Relaxed structures from a DFT study of Cr in place of Al at the 180° domain wall on (10-10) in wurtzite AlN

They can include metastable forms and reference structures, such as a clean host or a free molecule. Learned potentials proposed many of the starting structures, and made any amorphous part.

The defect with the wall at one place (Al107CrN108, net moment 3 μB), relaxed in r2SCAN+rVV10:
216
Lattice="9.9454 0 0 0 9.3111 0 -0.0006 1.5534 24.2525" pbc="T T T"
N 2.723 2.242 0.94
Al 4.643 2.242 0.947
N 7.695 2.242 0.94
Al 9.615 2.242 0.946
N 2.723 5.346 0.941
Al 4.643 5.346 0.947
N 7.695 5.346 0.94
Al 9.615 5.346 0.946
N 2.723 8.45 0.94
Al 4.643 8.45 0.947
N 7.695 8.45 0.94
Al 9.615 8.45 0.946
N 0.253 0.69 1.814
Al 2.141 0.69 1.804
N 5.226 0.69 1.814
Al 7.114 0.69 1.803
N 0.253 3.794 1.813
Al 2.141 3.794 1.803
N 5.226 3.794 1.814
Al 7.114 3.794 1.803
N 0.253 6.898 1.814
Al 2.141 6.898 1.804
N 5.226 6.898 1.814
Al 7.114 6.898 1.804
N 2.732 0.69 3.602
Al 4.627 0.691 3.608
N 7.705 0.691 3.602
Al 9.6 0.69 3.607
N 2.732 3.795 3.601
Al 4.627 3.794 3.608
N 7.705 3.795 3.601
Al 9.6 3.795 3.606
N 2.732 6.899 3.602
Al 4.627 6.898 3.608
N 7.705 6.898 3.602
Al 9.6 6.899 3.607
N 0.246 2.243 4.494
Al 2.145 2.243 4.495
N 5.219 2.243 4.497
Al 7.117 2.243 4.495
N 0.246 5.346 4.495
Al 2.145 5.346 4.495
N 5.219 5.346 4.497
Al 7.117 5.346 4.495
N 5.219 8.45 4.498
N 0.246 8.45 4.498
Al 2.145 8.45 4.497
Al 7.118 8.45 4.496
N 2.733 2.243 6.288
Al 4.63 2.243 6.29
N 7.704 2.243 6.288
Al 9.602 2.244 6.286
N 2.733 5.347 6.288
Al 4.63 5.347 6.29
N 7.704 5.347 6.288
Al 9.602 5.346 6.286
N 2.731 8.45 6.29
Al 4.629 8.45 6.291
N 7.705 8.45 6.289
Al 9.603 8.451 6.292
N 0.245 0.695 7.18
Al 2.142 0.692 7.184
N 5.219 0.691 7.185
Al 7.116 0.691 7.183
N 0.246 3.795 7.179
Al 2.144 3.795 7.181
N 5.218 3.795 7.184
Al 7.116 3.795 7.182
N 0.245 6.895 7.181
Al 2.143 6.897 7.184
N 5.219 6.899 7.185
Al 7.117 6.899 7.183
N 2.738 0.694 8.976
Al 4.634 0.693 8.979
N 7.701 0.692 8.976
Al 9.599 0.7 8.976
N 2.732 3.795 8.974
Al 4.63 3.795 8.977
N 7.705 3.795 8.973
Al 9.604 3.795 8.97
N 2.737 6.895 8.976
Al 4.634 6.897 8.979
N 7.702 6.898 8.977
Al 9.599 6.891 8.976
N 0.263 8.453 9.819
N 0.246 2.249 9.868
Al 2.141 2.244 9.866
N 5.218 2.245 9.872
Al 7.111 2.245 9.865
N 0.245 5.342 9.869
Al 2.141 5.345 9.867
N 5.218 5.345 9.873
Al 7.111 5.345 9.865
Al 2.151 8.451 9.857
N 5.214 8.45 9.88
Al 7.117 8.451 9.869
N 2.747 2.249 11.657
Al 4.63 2.246 11.672
N 7.702 2.248 11.658
Al 9.588 2.264 11.661
N 2.747 5.34 11.657
Al 4.631 5.343 11.672
N 7.702 5.34 11.659
Al 9.588 5.321 11.663
N 2.708 8.449 11.671
Al 4.617 8.45 11.678
N 7.691 8.45 11.671
Cr 9.652 8.447 11.701
N 0.232 3.792 12.535
Al 2.149 3.794 12.529
N 5.208 3.794 12.542
Al 7.123 3.794 12.534
Al 2.162 6.875 12.542
N 5.202 6.898 12.54
Al 7.128 6.889 12.534
Al 2.163 10.023 12.541
N 5.201 10.002 12.54
Al 7.128 10.011 12.533
N 0.249 6.799 12.571
N 0.248 10.096 12.566
Al 0.33 3.794 14.413
N 2.252 3.795 14.409
Al 5.308 3.794 14.419
N 7.228 3.794 14.412
Al 0.341 6.88 14.437
N 2.26 6.897 14.42
Al 5.306 6.897 14.419
N 7.227 6.895 14.412
Al 0.34 10.017 14.435
N 2.26 10.004 14.418
Al 5.307 10.003 14.419
N 7.227 10.005 14.412
Al 2.837 2.247 15.279
N 4.725 2.244 15.289
Al 7.809 2.244 15.279
N 9.696 2.249 15.3
Al 2.837 5.342 15.28
N 4.725 5.345 15.289
Al 7.809 5.344 15.28
N 9.695 5.338 15.302
Al 7.81 8.45 15.272
N 9.7 8.449 15.281
Al 2.839 8.45 15.28
N 4.727 8.45 15.288
Al 0.35 2.246 17.089
N 2.246 2.244 17.078
Al 5.323 2.243 17.083
N 7.217 2.243 17.077
Al 0.351 5.342 17.09
N 2.246 5.345 17.079
Al 5.323 5.346 17.083
N 7.217 5.346 17.078
Al 0.35 8.45 17.082
N 2.245 8.45 17.076
Al 5.325 8.45 17.082
N 7.22 8.45 17.073
Al 2.834 3.795 17.973
N 4.732 3.795 17.974
Al 7.805 3.795 17.972
N 9.703 3.794 17.981
Al 2.833 6.898 17.97
N 4.732 6.899 17.972
Al 7.806 6.898 17.969
N 9.705 6.899 17.973
Al 2.833 10.002 17.97
N 4.732 10.002 17.972
Al 7.806 10.002 17.969
N 9.705 10.002 17.972
Al 0.347 3.795 19.771
N 2.246 3.795 19.766
Al 5.319 3.795 19.767
N 7.218 3.795 19.765
Al 0.347 6.899 19.767
N 2.245 6.899 19.764
Al 5.319 6.899 19.766
N 7.218 6.899 19.763
Al 0.347 10.002 19.767
N 2.245 10.002 19.764
Al 5.319 10.002 19.766
N 7.218 10.002 19.763
Al 2.837 2.243 20.654
N 4.732 2.243 20.66
Al 7.809 2.243 20.654
N 9.704 2.242 20.661
Al 2.837 5.347 20.654
N 4.732 5.347 20.66
Al 7.809 5.347 20.654
N 9.704 5.348 20.661
Al 2.837 8.451 20.653
N 4.732 8.45 20.659
Al 7.809 8.45 20.653
N 9.704 8.45 20.66
N 2.238 2.243 22.448
N 7.211 2.243 22.447
N 2.238 5.347 22.448
N 7.211 5.347 22.447
N 2.238 8.451 22.447
N 7.211 8.451 22.447
Al 0.35 2.243 22.459
Al 5.323 2.243 22.458
Al 0.35 5.348 22.459
Al 5.323 5.347 22.458
Al 0.35 8.451 22.458
Al 5.323 8.451 22.458
Al 2.821 3.795 23.315
N 4.741 3.795 23.321
Al 7.794 3.795 23.315
N 9.714 3.795 23.321
Al 2.821 6.899 23.315
N 4.741 6.899 23.321
Al 7.794 6.899 23.315
N 9.714 6.899 23.321
Al 2.821 10.002 23.315
N 4.741 10.002 23.321
Al 7.794 10.003 23.315
N 9.714 10.002 23.321

The defect with the wall at one place (Al107CrN108, net moment 3 μB), relaxed in r2SCAN+rVV10:
216
Lattice="9.9454 0 0 0 9.3111 0 -0.0006 1.5534 24.2525" pbc="T T T"
N 2.723 2.245 0.94
Al 4.643 2.244 0.946
N 7.695 2.245 0.94
Al 9.615 2.244 0.945
N 2.723 5.349 0.94
Al 4.643 5.348 0.946
N 7.695 5.349 0.939
Al 9.615 5.349 0.944
N 2.723 8.452 0.941
Al 4.643 8.452 0.947
N 7.695 8.452 0.94
Al 9.615 8.452 0.946
N 0.253 0.693 1.812
Al 2.141 0.693 1.803
N 5.226 0.693 1.814
Al 7.114 0.693 1.802
N 0.254 3.797 1.809
Al 2.141 3.797 1.801
N 5.226 3.797 1.812
Al 7.113 3.797 1.801
N 0.253 6.9 1.812
Al 2.141 6.901 1.802
N 5.226 6.9 1.814
Al 7.114 6.9 1.802
N 2.732 0.695 3.601
Al 4.627 0.695 3.607
N 7.704 0.695 3.6
Al 9.6 0.696 3.604
N 2.732 3.799 3.599
Al 4.627 3.798 3.606
N 7.704 3.799 3.598
Al 9.599 3.8 3.6
N 2.732 6.902 3.601
Al 4.627 6.902 3.607
N 7.704 6.902 3.6
Al 9.599 6.903 3.604
Al 2.145 2.249 4.492
N 5.218 2.247 4.496
Al 7.116 2.248 4.492
N 0.246 2.251 4.488
N 0.246 5.349 4.49
N 5.218 5.35 4.496
Al 2.145 5.35 4.493
Al 7.116 5.35 4.493
N 0.246 8.455 4.492
Al 2.144 8.455 4.494
N 5.218 8.454 4.497
Al 7.117 8.454 4.493
Al 4.629 2.249 6.288
N 2.733 2.252 6.285
N 7.703 2.252 6.284
Al 9.6 2.257 6.277
Al 9.6 5.35 6.28
N 2.733 5.351 6.286
Al 4.629 5.351 6.288
N 7.703 5.351 6.286
N 2.73 8.456 6.288
Al 4.628 8.455 6.288
N 7.705 8.456 6.286
Al 9.603 8.459 6.284
N 0.245 0.711 7.16
Al 2.141 0.701 7.178
N 5.218 0.696 7.181
Al 7.114 0.698 7.176
N 0.245 3.804 7.182
Al 2.143 3.801 7.183
N 5.217 3.8 7.186
Al 7.115 3.801 7.184
N 0.246 6.899 7.168
Al 2.143 6.902 7.179
N 5.217 6.903 7.183
Al 7.114 6.903 7.179
Al 9.593 0.718 8.947
N 2.741 0.704 8.97
Al 4.635 0.699 8.974
N 7.697 0.701 8.968
N 2.73 3.802 8.977
Al 4.628 3.8 8.978
N 7.705 3.801 8.976
Al 9.603 3.806 8.975
N 2.735 6.899 8.972
Al 4.632 6.9 8.976
N 7.701 6.901 8.972
Al 9.596 6.9 8.952
N 0.26 8.48 9.764
Al 2.15 8.46 9.845
Al 2.144 2.248 9.871
N 5.219 2.249 9.873
Al 7.114 2.248 9.87
N 0.245 2.253 9.867
N 5.218 5.35 9.875
N 0.242 5.361 9.879
Al 2.142 5.353 9.875
Al 7.115 5.351 9.873
N 5.214 8.454 9.876
Al 7.12 8.457 9.865
N 2.738 2.242 11.664
Al 4.635 2.241 11.668
N 7.7 2.239 11.664
Al 9.597 2.24 11.66
N 2.735 5.34 11.667
Al 4.633 5.342 11.67
N 7.7 5.34 11.669
Al 9.597 5.325 11.678
N 2.693 8.441 11.664
Al 4.62 8.445 11.668
N 7.696 8.44 11.662
Cr 9.674 8.423 11.654
N 0.245 3.781 12.566
Al 2.139 3.789 12.559
N 5.217 3.791 12.567
Al 7.112 3.788 12.561
N 0.259 6.815 12.645
Al 2.147 6.876 12.58
N 5.213 6.897 12.566
Al 7.117 6.891 12.566
N 0.261 10.046 12.596
Al 2.15 10.011 12.567
N 5.214 9.995 12.562
Al 7.12 9.996 12.557
N 2.735 3.789 14.355
Al 4.624 3.789 14.366
N 7.712 3.788 14.354
Al 9.601 3.785 14.37
N 2.747 6.891 14.368
Al 4.632 6.893 14.372
N 7.704 6.889 14.364
Al 9.59 6.878 14.402
N 2.744 9.996 14.359
Al 4.631 9.997 14.367
N 7.708 9.995 14.354
Al 9.595 9.992 14.378
N 0.233 2.235 15.239
Al 2.153 2.237 15.227
N 5.209 2.239 15.229
Al 7.129 2.237 15.223
Al 2.151 5.339 15.232
N 5.209 5.338 15.232
Al 7.127 5.335 15.228
N 0.235 8.441 15.24
Al 2.156 8.444 15.228
N 5.21 8.446 15.232
Al 7.126 8.444 15.226
N 0.231 5.326 15.257
Al 0.336 2.239 17.115
N 2.256 2.24 17.105
Al 5.309 2.239 17.108
N 7.229 2.239 17.102
Al 0.338 5.337 17.125
N 2.258 5.342 17.11
Al 5.307 5.342 17.111
N 7.227 5.341 17.105
Al 0.338 8.446 17.116
N 2.257 8.447 17.106
Al 5.309 8.447 17.111
N 7.229 8.446 17.104
Al 2.839 3.79 17.969
N 4.726 3.79 17.978
Al 7.81 3.79 17.968
N 9.697 3.787 17.987
Al 2.839 6.895 17.968
N 4.726 6.895 17.978
Al 7.81 6.894 17.966
N 9.698 6.894 17.982
Al 2.839 9.999 17.967
N 4.726 9.999 17.977
Al 7.811 9.998 17.966
N 9.698 9.998 17.981
Al 0.35 3.791 19.778
N 2.247 3.792 19.767
Al 5.323 3.792 19.773
N 7.218 3.792 19.766
Al 0.35 6.896 19.776
N 2.246 6.897 19.767
Al 5.323 6.896 19.773
N 7.219 6.896 19.765
Al 0.35 10 19.775
N 2.246 10.001 19.766
Al 5.323 10 19.772
N 7.219 10 19.765
Al 2.837 2.241 20.654
N 4.732 2.241 20.661
Al 7.809 2.241 20.654
N 9.705 2.239 20.664
Al 2.836 5.345 20.654
N 4.732 5.345 20.66
Al 7.809 5.345 20.653
N 9.705 5.344 20.663
Al 2.837 8.449 20.654
N 4.732 8.449 20.66
Al 7.809 8.449 20.653
N 9.705 8.448 20.662
N 2.239 2.243 22.449
N 7.211 2.243 22.448
N 2.239 5.347 22.449
N 7.211 5.347 22.448
N 2.239 8.451 22.448
N 7.211 8.451 22.448
Al 0.351 2.242 22.461
Al 5.324 2.243 22.46
Al 0.351 5.347 22.46
Al 5.324 5.346 22.459
Al 0.351 8.451 22.46
Al 5.324 8.45 22.459
Al 2.822 3.795 23.315
N 4.742 3.795 23.321
Al 7.794 3.795 23.314
N 9.714 3.795 23.321
Al 2.822 6.899 23.315
N 4.742 6.899 23.321
Al 7.794 6.899 23.314
N 9.714 6.899 23.32
Al 2.822 10.003 23.316
N 4.742 10.002 23.322
Al 7.794 10.003 23.315
N 9.714 10.002 23.322
